Relaxed structures: P-3m1 Cs2PtC2(10-10) on Fd-3m Si(111)

4 cells of Cs2PtC2(10-10) on 9 of Si(111), with [1-21-6] along [10-1]; the film is strained by +2.2% and −4.0% in the plane and +0.4% along its normal. The learned potential PET-MAD placed the film on the substrate, for up to three pairs of terminations. DFT then relaxed up to 6 Å on each side of the interface, with the rest of the substrate held and the rest of the film rigid, and the same atoms of each slab alone.

The interface (40 C, 40 Cs, 9 H, 20 Pt and 144 Si atoms), relaxed in r2SCAN+rVV10:
253
Lattice="11.5209 0 0 -5.7604 9.9774 0 0 0 64" pbc="T T F"
H 0.012 0.006 6.751
H 3.852 0.006 6.751
H 7.692 0.006 6.751
H -1.909 3.332 6.751
H 1.932 3.332 6.751
H 5.772 3.332 6.751
H -3.829 6.657 6.751
H 0.012 6.657 6.751
H 3.852 6.657 6.751
Si 0.009 0.004 8.245
Si 3.849 0.004 8.245
Si 7.689 0.004 8.245
Si -1.911 3.33 8.245
Si 1.929 3.33 8.245
Si 5.769 3.33 8.245
Si -3.832 6.656 8.245
Si 0.009 6.656 8.245
Si 3.849 6.656 8.245
Si 1.928 1.111 9.001
Si 5.768 1.111 9.001
Si 9.608 1.111 9.001
Si 0.008 4.437 9.001
Si 3.848 4.437 9.001
Si 7.688 4.437 9.001
Si -1.912 7.763 9.001
Si 1.928 7.763 9.001
Si 5.768 7.763 9.001
Si 1.929 1.112 11.35
Si 5.77 1.112 11.35
Si 9.61 1.112 11.35
Si 0.009 4.438 11.35
Si 3.85 4.438 11.35
Si 7.69 4.438 11.35
Si -1.911 7.764 11.35
Si 1.929 7.764 11.35
Si 5.77 7.764 11.35
Si 0.01 2.22 12.129
Si 3.85 2.22 12.129
Si 7.69 2.22 12.129
Si -1.91 5.546 12.129
Si 1.93 5.546 12.129
Si 5.77 5.546 12.129
Si -3.831 8.872 12.129
Si 0.01 8.872 12.129
Si 3.85 8.872 12.129
Si 0 2.217 14.476
Si 3.84 2.217 14.476
Si 7.681 2.217 14.476
Si -1.92 5.543 14.476
Si 1.92 5.543 14.476
Si 5.76 5.543 14.476
Si -3.84 8.869 14.476
Si 0 8.869 14.476
Si 3.84 8.869 14.476
Si 0 0 15.26
Si 3.84 0 15.26
Si 7.681 0 15.26
Si -1.92 3.326 15.26
Si 1.92 3.326 15.26
Si 5.76 3.326 15.26
Si -3.84 6.652 15.26
Si 0 6.652 15.26
Si 3.84 6.652 15.26
Si 0 0 17.612
Si 3.84 0 17.612
Si 7.681 0 17.612
Si -1.92 3.326 17.612
Si 1.92 3.326 17.612
Si 5.76 3.326 17.612
Si -3.84 6.652 17.612
Si 0 6.652 17.612
Si 3.84 6.652 17.612
Si 1.92 1.109 18.396
Si 5.76 1.109 18.396
Si 9.601 1.109 18.396
Si 0 4.434 18.396
Si 3.84 4.434 18.396
Si 7.681 4.434 18.396
Si -1.92 7.76 18.396
Si 1.92 7.76 18.396
Si 5.76 7.76 18.396
Si 1.92 1.109 20.747
Si 5.76 1.109 20.747
Si 9.601 1.109 20.747
Si 0 4.434 20.747
Si 3.84 4.434 20.747
Si 7.681 4.434 20.747
Si -1.92 7.76 20.747
Si 1.92 7.76 20.747
Si 5.76 7.76 20.747
Si 0 2.217 21.531
Si 3.84 2.217 21.531
Si 7.681 2.217 21.531
Si -1.92 5.543 21.531
Si 1.92 5.543 21.531
Si 5.76 5.543 21.531
Si -3.84 8.869 21.531
Si 0 8.869 21.531
Si 3.84 8.869 21.531
Si 0 2.217 23.883
Si 3.84 2.217 23.883
Si 7.681 2.217 23.883
Si -1.92 5.543 23.883
Si 1.92 5.543 23.883
Si 5.76 5.543 23.883
Si -3.84 8.869 23.883
Si 0 8.869 23.883
Si 3.84 8.869 23.883
Si 0 0 24.667
Si 3.84 0 24.667
Si 7.681 0 24.667
Si -1.92 3.326 24.667
Si 1.92 3.326 24.667
Si 5.76 3.326 24.667
Si -3.84 6.652 24.667
Si 0 6.652 24.667
Si 3.84 6.652 24.667
Si 3.85 0.009 27.02
Si 7.701 0.004 27.037
Si -1.916 3.332 27.027
Si 1.935 3.321 27.015
Si 5.776 3.341 27.037
Si 7.651 6.649 27.025
Si 0.001 6.673 27.017
Si 3.846 6.658 27.039
Si 5.74 9.95 27.024
Si 1.902 1.096 27.766
Si 5.772 1.117 27.799
Si 9.623 1.127 27.844
Si 0.012 4.447 27.761
Si 3.844 4.427 27.816
Si 7.705 4.449 27.85
Si -1.942 7.759 27.769
Si 1.91 7.77 27.831
Si 5.754 7.755 27.868
Si 0.1 4.489 30.144
Si 1.879 0.965 30.164
Si 9.446 1.037 30.242
Si 5.857 1.141 30.21
Si 3.799 4.536 30.198
Si 2.009 7.644 30.223
Si -2.068 7.803 30.162
Si 5.773 7.765 30.225
Si 7.559 4.328 30.258
Si -0.08 2.194 30.383
Si 3.807 2.227 30.4
Si -1.973 5.489 30.42
Si 0.012 8.805 30.441
Si 5.727 5.56 31.057
Si 3.851 8.825 31.084
Si -3.891 8.853 31.247
Si 7.673 2.204 31.302
Si 1.917 5.508 31.258
Cs -0.485 0.978 33.869
Cs 4.299 3.356 33.88
Cs -3.4 6.218 33.87
Cs 1.428 8.185 33.939
C 3.923 0.348 35.915
C 5.151 0.643 35.939
C 9.383 3.284 35.934
Pt -0.656 4.469 35.931
C 1.042 5.327 35.944
Pt 6.921 1.331 35.995
C 8.52 2.362 35.974
C 2.271 5.617 36
C 5.623 7.373 36.034
C 6.493 8.288 36.003
Pt -3.534 9.461 35.967
Pt 4.032 6.326 36.056
Cs 2.099 2.583 37.447
Cs -0.774 7.578 37.449
Cs 6.684 4.657 37.497
Cs 3.782 9.659 37.525
Cs 5.482 0.974 39.192
Cs -1.646 3.427 39.181
Cs 2.615 5.959 39.227
Cs -4.537 8.412 39.208
C 9.741 0.215 40.827
C 10.885 0.695 40.811
Pt 0.954 1.698 40.82
C 2.54 2.71 40.827
C 3.685 3.189 40.811
Pt 5.275 4.192 40.82
C 6.86 5.204 40.827
C 8.005 5.684 40.811
Pt -1.926 6.687 40.82
C -0.34 7.699 40.827
C 0.804 8.178 40.811
Pt 2.394 9.181 40.82
Cs 7.923 2.43 42.451
Cs 0.723 4.925 42.451
Cs 5.043 7.419 42.451
Cs -2.158 9.913 42.451
Cs -0.27 0.972 44.087
Cs 4.05 3.466 44.087
Cs -3.151 5.96 44.087
Cs 1.17 8.455 44.087
C 3.98 0.215 45.727
C 5.125 0.695 45.712
Pt 6.715 1.698 45.721
C 8.3 2.71 45.727
C 9.445 3.189 45.712
Pt -0.486 4.192 45.721
C 1.1 5.204 45.727
C 2.244 5.684 45.712
Pt 3.835 6.687 45.721
C 5.42 7.699 45.727
C 6.565 8.178 45.712
Pt -3.366 9.181 45.721
Cs 2.163 2.43 47.352
Cs 6.483 4.925 47.352
Cs -0.718 7.419 47.352
Cs 3.603 9.913 47.352
Cs 5.49 0.972 48.987
Cs -1.71 3.466 48.987
Cs 2.61 5.96 48.987
Cs -4.591 8.455 48.987
C 9.741 0.215 50.628
C 10.885 0.695 50.612
Pt 0.954 1.698 50.621
C 2.54 2.71 50.628
C 3.685 3.189 50.612
Pt 5.275 4.192 50.621
C 6.86 5.204 50.628
C 8.005 5.684 50.612
Pt -1.926 6.687 50.621
C -0.34 7.699 50.628
C 0.804 8.178 50.612
Pt 2.394 9.181 50.621
Cs 7.923 2.43 52.252
Cs 0.723 4.925 52.252
Cs 5.043 7.419 52.252
Cs -2.158 9.913 52.252
Cs -0.286 1.006 53.82
Cs 4.034 3.501 53.82
Cs -3.166 5.995 53.82
Cs 1.154 8.489 53.82
C 4.606 0.507 55.522
Pt 6.23 1.435 55.536
C 7.844 2.381 55.491
C 8.927 3.001 55.522
Pt -0.97 3.929 55.536
C 0.644 4.876 55.491
C 1.726 5.496 55.522
Pt 3.35 6.424 55.536
C 4.964 7.37 55.491
C 6.046 7.99 55.522
Pt -3.85 8.918 55.536
C -2.237 9.864 55.491
Cs 2.168 2.44 57.075
Cs 6.489 4.934 57.075
Cs -0.712 7.428 57.075
Cs 3.608 9.923 57.075

The strained slab of P-3m1 Cs2PtC2(10-10) alone (40 C, 40 Cs and 20 Pt atoms), relaxed in r2SCAN+rVV10:
100
Lattice="11.5209 0 0 -5.7604 9.9774 0 0 0 35.84" pbc="T T F"
Cs 0.168 0.43 6.633
Cs 3.83 4.066 6.627
Cs -2.712 5.419 6.633
Cs 0.949 9.055 6.627
C 4.689 1.084 8.112
C 5.758 1.754 8.125
Pt 7.647 2.222 8.11
C 9.537 2.664 8.116
C -0.87 3.255 8.13
Pt 0.481 4.656 8.113
C 1.809 6.073 8.112
C 2.878 6.742 8.125
Pt 4.767 7.211 8.111
C 6.657 7.653 8.116
C -3.75 8.244 8.131
Pt -2.399 9.645 8.113
Cs 2.108 2.316 9.86
Cs 6.435 4.8 9.86
Cs -0.772 7.305 9.86
Cs 3.554 9.789 9.86
Cs 5.541 0.989 11.341
Cs -1.641 3.451 11.345
Cs 2.661 5.978 11.341
Cs -4.521 8.44 11.345
C 10.866 0.688 13.036
Pt 0.936 1.691 13.045
C 3.666 3.183 13.036
Pt 5.256 4.186 13.045
C 7.986 5.677 13.036
Pt -1.945 6.68 13.045
C 0.786 8.171 13.036
Pt 2.376 9.174 13.045
C 9.722 0.209 13.051
C 2.521 2.703 13.051
C 6.842 5.197 13.051
C -0.359 7.692 13.051
Cs 7.904 2.424 14.676
Cs 0.704 4.918 14.676
Cs 5.024 7.412 14.676
Cs -2.176 9.906 14.676
Cs -0.289 0.965 16.311
Cs 4.031 3.459 16.311
Cs -3.169 5.954 16.311
Cs 1.151 8.448 16.311
C 5.106 0.688 17.936
Pt 6.696 1.691 17.945
C 9.426 3.183 17.936
Pt -0.505 4.186 17.945
C 2.226 5.677 17.936
Pt 3.816 6.68 17.945
C 6.546 8.171 17.936
Pt -3.385 9.174 17.945
C 3.961 0.209 17.952
C 8.282 2.703 17.952
C 1.081 5.197 17.952
C 5.401 7.692 17.952
Cs 2.144 2.424 19.576
Cs 6.464 4.918 19.576
Cs -0.736 7.412 19.576
Cs 3.584 9.906 19.576
Cs 5.471 0.965 21.212
Cs -1.729 3.459 21.212
Cs 2.591 5.954 21.212
Cs -4.609 8.448 21.212
C 10.866 0.688 22.837
Pt 0.936 1.691 22.846
C 3.666 3.183 22.837
Pt 5.256 4.186 22.846
C 7.986 5.677 22.837
Pt -1.945 6.68 22.846
C 0.786 8.171 22.837
Pt 2.376 9.174 22.846
C 9.722 0.209 22.852
C 2.521 2.703 22.852
C 6.842 5.197 22.852
C -0.359 7.692 22.852
Cs 7.904 2.424 24.477
Cs 0.704 4.918 24.477
Cs 5.024 7.412 24.477
Cs -2.176 9.906 24.477
Cs -0.305 1 26.044
Cs 4.015 3.494 26.044
Cs -3.185 5.988 26.044
Cs 1.135 8.482 26.044
C 4.588 0.5 27.747
C 7.825 2.374 27.716
C 8.908 2.994 27.747
C 0.625 4.869 27.716
C 1.707 5.489 27.747
C 4.945 7.363 27.716
C 6.028 7.983 27.747
C -2.255 9.858 27.716
Pt 6.212 1.428 27.761
Pt -0.989 3.923 27.761
Pt 3.331 6.417 27.761
Pt -3.869 8.911 27.761
Cs 2.15 2.433 29.3
Cs 6.47 4.927 29.3
Cs -0.731 7.422 29.3
Cs 3.59 9.916 29.3
